Relaxed crystal structures

Y5SbTe4 (I4/m), relaxed in r2SCAN+rVV10:
{"group": "I4/m", "cell": {"a": 9.726, "c": 6.144}, "sites": [["Y", "2a", 0, 0, 0], ["Y", "8h", 0.2075, 0.3996, 0], ["Sb", "2b", 0, 0, 0.5], ["Te", "8h", 0.0971, 0.6977, 0]]}

Y5SbTe4 (I4/m), relaxed in PBEsol:
{"group": "I4/m", "cell": {"a": 9.63, "c": 6.086}, "sites": [["Y", "2a", 0, 0, 0], ["Y", "8h", 0.2064, 0.3993, 0], ["Sb", "2b", 0, 0, 0.5], ["Te", "8h", 0.0973, 0.6978, 0]]}
